Relaxed surfaces of Sr2GdOsO6 (C2/m)

Miller indices refer to the conventional cell with roughly a = 10.1 Å, b = 5.9 Å, c = 5.9 Å, beta = 124.8°. A slab's termination, or an adsorbate's site, needn't be the most stable one. Unless it was free, the lattice is the bulk crystal's, which may come from another functional.

A (111) slab with CO added as an adsorbate (CGd4O25Os4Sr8, net moment 2 μB), relaxed in r2SCAN with the first 28 atoms held:
42
Lattice="5.7927 0 0 0.019 8.2834 0 0 0 26.8882" pbc="T T F"
O 5.127 3.864 6.818
O 1.359 8.035 6.883
Gd 3.211 3.908 7.656
Sr 0.09 5.979 7.746
O 3.117 6.143 7.709
Sr 0.187 1.869 7.859
O 2.792 1.718 8.019
Os 2.847 8.033 7.976
O 4.719 8.089 8.747
O 1.296 4.24 9.174
O 4.274 3.888 9.6
O 2.161 7.882 9.708
O 0.344 1.97 10.431
Sr 2.981 1.932 10.702
Os 0.127 3.898 10.699
Gd 0.049 8.058 10.718
Sr 3.016 5.78 10.767
O 5.676 5.837 10.965
O 1.711 3.879 11.852
O 4.143 0.104 12.123
O 4.739 3.534 12.265
O 1.397 8.042 12.535
O 3.225 6.085 13.422
Sr 0.092 6.142 13.62
Sr 0.108 1.706 13.686
Gd 3.059 3.864 13.67
Os 2.981 8.024 13.688
O 2.745 1.668 13.956
O 4.615 8.043 14.784
O 1.137 4.116 14.868
O 1.794 7.722 15.206
O 4.26 3.761 15.626
O 0.305 1.903 16.303
Sr 2.823 1.736 16.458
O 5.705 5.806 16.534
Sr 2.968 5.946 16.473
Os 0.152 3.881 16.602
Gd 5.638 8.016 16.736
O 1.762 3.9 17.456
O 3.704 8.037 17.517
C 5.073 3.646 18.281
O 4.589 3.466 19.31

A (111) slab with CO added as an adsorbate (CGd4O25Os4Sr8, net moment 2 μB), relaxed in r2SCAN with the first 28 atoms held:
42
Lattice="5.7927 0 0 0.019 8.2834 0 0 0 26.8882" pbc="T T F"
O 5.127 3.864 6.818
O 1.359 8.035 6.883
Gd 3.211 3.908 7.656
Sr 0.09 5.979 7.746
O 3.117 6.143 7.709
Sr 0.187 1.869 7.859
O 2.792 1.718 8.019
Os 2.847 8.033 7.976
O 4.719 8.089 8.747
O 1.296 4.24 9.174
O 4.274 3.888 9.6
O 2.161 7.882 9.708
O 0.344 1.97 10.431
Sr 2.981 1.932 10.702
Os 0.127 3.898 10.699
Gd 0.049 8.058 10.718
Sr 3.016 5.78 10.767
O 5.676 5.837 10.965
O 1.711 3.879 11.852
O 4.143 0.104 12.123
O 4.739 3.534 12.265
O 1.397 8.042 12.535
O 3.225 6.085 13.422
Sr 0.092 6.142 13.62
Sr 0.108 1.706 13.686
Gd 3.059 3.864 13.67
Os 2.981 8.024 13.688
O 2.745 1.668 13.956
O 4.67 8.024 14.775
O 1.246 4.495 15.073
O 1.814 7.699 15.226
O 4.408 3.864 15.421
Sr 3.188 1.614 16.47
O 5.786 1.896 16.451
Os 0.406 3.703 16.52
Sr 3.053 5.669 16.846
Gd 0.03 7.969 16.771
O 2.03 3.449 17.447
O 3.929 7.847 17.501
O 0.688 5.955 17.735
C 5.642 4.96 17.91
O 4.733 4.862 18.72

A (111) slab with H added as an adsorbate (Gd4HO24Os4Sr8, net moment 1 μB), relaxed in r2SCAN with the first 28 atoms held:
41
Lattice="5.7927 0 0 0.019 8.2834 0 0 0 26.8882" pbc="T T F"
O 5.127 3.864 6.818
O 1.359 8.035 6.883
Gd 3.211 3.908 7.656
Sr 0.09 5.979 7.746
O 3.117 6.143 7.709
Sr 0.187 1.869 7.859
O 2.792 1.718 8.019
Os 2.847 8.033 7.976
O 4.719 8.089 8.747
O 1.296 4.24 9.174
O 4.274 3.888 9.6
O 2.161 7.882 9.708
O 0.344 1.97 10.431
Sr 2.981 1.932 10.702
Os 0.127 3.898 10.699
Gd 0.049 8.058 10.718
Sr 3.016 5.78 10.767
O 5.676 5.837 10.965
O 1.711 3.879 11.852
O 4.143 0.104 12.123
O 4.739 3.534 12.265
O 1.397 8.042 12.535
O 3.225 6.085 13.422
Sr 0.092 6.142 13.62
Sr 0.108 1.706 13.686
Gd 3.059 3.864 13.67
Os 2.981 8.024 13.688
O 2.745 1.668 13.956
O 1.17 4.183 14.848
O 4.625 8.033 14.796
O 1.779 7.7 15.213
O 4.26 3.795 15.597
O 0.256 1.961 16.354
Sr 2.874 1.813 16.515
Sr 2.974 5.903 16.527
Os 0.144 3.885 16.6
O 5.65 5.743 16.727
Gd 5.643 8.022 16.743
O 1.72 3.895 17.503
O 3.721 8.062 17.514
H 5.048 3.619 17.981

A (111) slab with OH added as an adsorbate (Gd4HO25Os4Sr8, net moment 1 μB), relaxed in r2SCAN with the first 12 atoms held:
42
Lattice="5.7927 0 0 0.019 8.2834 0 0 0 26.8882" pbc="T T F"
O 5.125 3.866 6.821
O 1.354 8.035 6.888
Gd 3.208 3.91 7.658
O 3.114 6.144 7.712
Sr 0.087 5.979 7.752
Sr 0.185 1.871 7.862
O 2.79 1.72 8.02
Os 2.844 8.034 7.979
O 4.716 8.092 8.751
O 1.293 4.236 9.176
O 4.27 3.889 9.603
O 2.159 7.884 9.712
O 0.346 1.967 10.417
Sr 2.975 1.926 10.677
Os 0.119 3.892 10.697
Gd 0.037 8.057 10.749
Sr 3.009 5.783 10.761
O 5.684 5.83 10.97
O 1.697 3.862 11.856
O 4.123 0.159 12.133
O 4.765 3.526 12.27
O 1.388 8.051 12.564
O 3.253 6.094 13.361
Gd 3.024 3.856 13.642
Sr 0.114 1.726 13.702
Sr 0.137 6.059 13.679
Os 2.982 8.014 13.704
O 2.743 1.648 14.048
O 4.657 8.007 14.766
O 1.261 4.181 14.996
O 1.815 7.586 15.215
O 4.33 3.836 15.466
O 0.293 1.971 16.304
Os 0.142 3.887 16.556
Sr 2.966 1.925 16.66
O 5.644 5.756 16.671
Sr 3.031 5.861 16.677
Gd 5.678 8.023 16.694
O 3.764 8.077 17.526
O 1.582 3.924 17.652
O 4.568 3.562 18.027
H 4.994 3.522 18.889

A (111) slab with OH added as an adsorbate (Gd4HO25Os4Sr8, net moment 1 μB), relaxed in r2SCAN with the first 12 atoms held:
42
Lattice="5.7927 0 0 0.019 8.2834 0 0 0 26.8882" pbc="T T F"
O 5.125 3.866 6.821
O 1.354 8.035 6.888
Gd 3.208 3.91 7.658
O 3.114 6.144 7.712
Sr 0.087 5.979 7.752
Sr 0.185 1.871 7.862
O 2.79 1.72 8.02
Os 2.844 8.034 7.979
O 4.716 8.092 8.751
O 1.293 4.236 9.176
O 4.27 3.889 9.603
O 2.159 7.884 9.712
O 0.34 1.97 10.433
Sr 2.979 1.921 10.682
Os 0.123 3.9 10.697
Gd 0.044 8.057 10.737
Sr 3.02 5.8 10.77
O 5.681 5.837 10.957
O 1.707 3.873 11.851
O 4.121 0.127 12.106
O 4.77 3.546 12.286
O 1.387 8.038 12.558
O 3.246 6.085 13.38
Gd 3.035 3.861 13.63
Sr 0.128 1.706 13.682
Sr 0.115 6.12 13.671
Os 2.989 8.02 13.699
O 2.751 1.663 13.992
O 4.663 8.049 14.74
O 1.079 4.067 14.856
O 1.858 7.618 15.225
O 4.197 3.837 15.557
O 0.315 1.926 16.291
Os 0.121 3.886 16.44
O 5.692 5.81 16.535
Sr 2.948 1.869 16.677
Gd 5.704 8.025 16.672
Sr 3.066 5.889 16.796
O 1.456 3.935 17.646
O 3.792 8.066 17.56
O 4.544 3.655 17.972
H 5.009 3.62 18.813

A (111) slab with O added as an adsorbate (Gd4O25Os4Sr8, net moment 2 μB), relaxed in r2SCAN with the first 12 atoms held:
41
Lattice="5.7927 0 0 0.019 8.2834 0 0 0 26.8882" pbc="T T F"
O 5.125 3.866 6.821
O 1.354 8.035 6.888
Gd 3.208 3.91 7.658
O 3.114 6.144 7.712
Sr 0.087 5.979 7.752
Sr 0.185 1.871 7.862
O 2.79 1.72 8.02
Os 2.844 8.034 7.979
O 4.716 8.092 8.751
O 1.293 4.236 9.176
O 4.27 3.889 9.603
O 2.159 7.884 9.712
O 0.339 1.968 10.427
Sr 2.979 1.932 10.685
Os 0.119 3.896 10.698
Gd 0.049 8.06 10.745
Sr 3.013 5.782 10.763
O 5.681 5.837 10.968
O 1.693 3.87 11.861
O 4.123 0.131 12.117
O 4.747 3.539 12.263
O 1.395 8.053 12.568
O 3.231 6.087 13.382
Sr 0.127 1.762 13.72
Gd 3.032 3.86 13.658
Sr 0.118 6.042 13.652
Os 2.999 8.017 13.69
O 2.779 1.654 14.007
O 4.674 7.998 14.766
O 1.104 4.066 14.924
O 1.849 7.614 15.216
O 4.368 3.89 15.422
O 0.432 1.932 16.332
Sr 3.035 1.872 16.589
Os 0.195 3.876 16.625
Sr 3.116 5.949 16.606
O 0.043 5.763 16.712
Gd 5.779 8.032 16.69
O 1.804 3.94 17.455
O 3.861 8.076 17.52
O 4.841 3.524 17.879

A (111) slab with O2H added as an adsorbate (Gd4HO26Os4Sr8, net moment 1 μB), relaxed in r2SCAN with the first 12 atoms held:
43
Lattice="5.7927 0 0 0.019 8.2834 0 0 0 26.8882" pbc="T T F"
O 5.125 3.866 6.821
O 1.354 8.035 6.888
Gd 3.208 3.91 7.658
O 3.114 6.144 7.712
Sr 0.087 5.979 7.752
Sr 0.185 1.871 7.862
O 2.79 1.72 8.02
Os 2.844 8.034 7.979
O 4.716 8.092 8.751
O 1.293 4.236 9.176
O 4.27 3.889 9.603
O 2.159 7.884 9.712
O 0.348 1.97 10.422
Sr 2.979 1.922 10.688
Os 0.125 3.896 10.698
Gd 0.047 8.056 10.738
Sr 3.015 5.792 10.764
O 5.675 5.83 10.971
O 1.71 3.877 11.843
O 4.132 0.108 12.125
O 4.771 3.533 12.277
O 1.391 8.035 12.547
O 3.22 6.089 13.419
Gd 3.042 3.857 13.636
Sr 0.115 1.701 13.728
Sr 0.111 6.096 13.685
Os 2.981 8.021 13.693
O 2.756 1.661 13.957
O 4.626 8.02 14.8
O 1.101 4.051 14.864
O 1.803 7.691 15.205
O 4.305 3.85 15.492
O 0.326 1.892 16.344
Sr 2.964 1.788 16.528
Os 0.2 3.853 16.511
O 0.025 5.77 16.629
Sr 3.04 5.946 16.592
Gd 5.7 8 16.767
O 1.737 3.876 17.494
O 3.767 8.048 17.544
O 4.815 3.425 18.028
O 4.155 4.558 18.666
H 3.298 4.144 18.872

A (111) slab with O2H added as an adsorbate (Gd4HO26Os4Sr8, net moment 1 μB), relaxed in r2SCAN with the first 12 atoms held:
43
Lattice="5.7927 0 0 0.019 8.2834 0 0 0 26.8882" pbc="T T F"
O 5.125 3.866 6.821
O 1.354 8.035 6.888
Gd 3.208 3.91 7.658
O 3.114 6.144 7.712
Sr 0.087 5.979 7.752
Sr 0.185 1.871 7.862
O 2.79 1.72 8.02
Os 2.844 8.034 7.979
O 4.716 8.092 8.751
O 1.293 4.236 9.176
O 4.27 3.889 9.603
O 2.159 7.884 9.712
O 0.341 1.969 10.431
Sr 2.978 1.926 10.691
Os 0.124 3.898 10.699
Gd 0.046 8.057 10.736
Sr 3.018 5.794 10.767
O 5.675 5.836 10.964
O 1.707 3.883 11.846
O 4.126 0.105 12.117
O 4.768 3.542 12.279
O 1.389 8.037 12.548
O 3.219 6.086 13.422
Gd 3.039 3.862 13.643
Sr 0.115 1.71 13.729
Sr 0.109 6.095 13.673
Os 2.981 8.023 13.69
O 2.759 1.667 13.952
O 4.632 8.021 14.787
O 1.098 4.072 14.875
O 1.805 7.692 15.205
O 4.305 3.852 15.492
O 0.325 1.901 16.351
Sr 2.972 1.801 16.536
Os 0.198 3.862 16.522
Sr 3.058 5.959 16.588
O 5.791 5.775 16.66
Gd 5.712 8.006 16.753
O 1.736 3.887 17.505
O 3.776 8.064 17.527
O 4.802 3.407 18.025
O 4.116 4.522 18.658
H 3.228 4.129 18.76

A (111) slab with O2H added as an adsorbate (Gd4HO26Os4Sr8, net moment 0.9 μB), relaxed in r2SCAN with the first 12 atoms held:
43
Lattice="5.7927 0 0 0.019 8.2834 0 0 0 26.8882" pbc="T T F"
O 5.125 3.866 6.821
O 1.354 8.035 6.888
Gd 3.208 3.91 7.658
O 3.114 6.144 7.712
Sr 0.087 5.979 7.752
Sr 0.185 1.871 7.862
O 2.79 1.72 8.02
Os 2.844 8.034 7.979
O 4.716 8.092 8.751
O 1.293 4.236 9.176
O 4.27 3.889 9.603
O 2.159 7.884 9.712
O 0.335 1.97 10.431
Sr 2.978 1.925 10.694
Os 0.122 3.898 10.7
Gd 0.045 8.059 10.73
Sr 3.013 5.786 10.768
O 5.683 5.839 10.959
O 1.703 3.866 11.854
O 4.137 0.126 12.124
O 4.759 3.55 12.28
O 1.399 8.056 12.54
O 3.227 6.089 13.379
Sr 0.105 6.121 13.641
Sr 0.121 1.706 13.679
Gd 3.035 3.868 13.657
Os 2.985 8.021 13.697
O 2.763 1.666 13.994
O 1.065 4.118 14.848
O 4.643 8.013 14.769
O 1.809 7.627 15.198
O 4.195 3.885 15.585
O 0.335 1.941 16.222
Os 0.161 3.878 16.482
Sr 2.942 1.867 16.612
O 5.756 5.779 16.698
Sr 2.99 5.938 16.689
Gd 5.683 8.037 16.727
O 3.757 8.07 17.518
O 1.667 3.902 17.575
O 4.863 3.394 18.049
H 0.685 2.979 18.888
O 5.579 2.583 18.983
